Relaxed crystal structures

Mg3As2 (P-4m2), relaxed in r2SCAN:
{"group": "P-4m2", "cell": {"a": 4.353, "c": 6.3}, "sites": [["Mg", "1a", 0, 0, 0], ["Mg", "1b", 0.5, 0.5, 0], ["Mg", "1c", 0.5, 0.5, 0.5], ["As", "2g", 0, 0.5, 0.2422]]}

Mg3As2 (R32), relaxed in r2SCAN:
{"group": "R32", "cell": {"a": 6.685, "c": 9.15}, "sites": [["Mg", "9e", 0.281, 0, 0.5], ["As", "6c", 0, 0, 0.2821]]}

Mg5SiAs2 (R-3m), relaxed in r2SCAN:
{"group": "R-3m", "cell": {"a": 4.348, "c": 31.14}, "sites": [["Mg", "3a", 0, 0, 0], ["Mg", "6c", 0, 0, 0.4102], ["Mg", "6c", 0, 0, 0.1963], ["Si", "3b", 0, 0, 0.5], ["As", "6c", 0, 0, 0.2836]]}
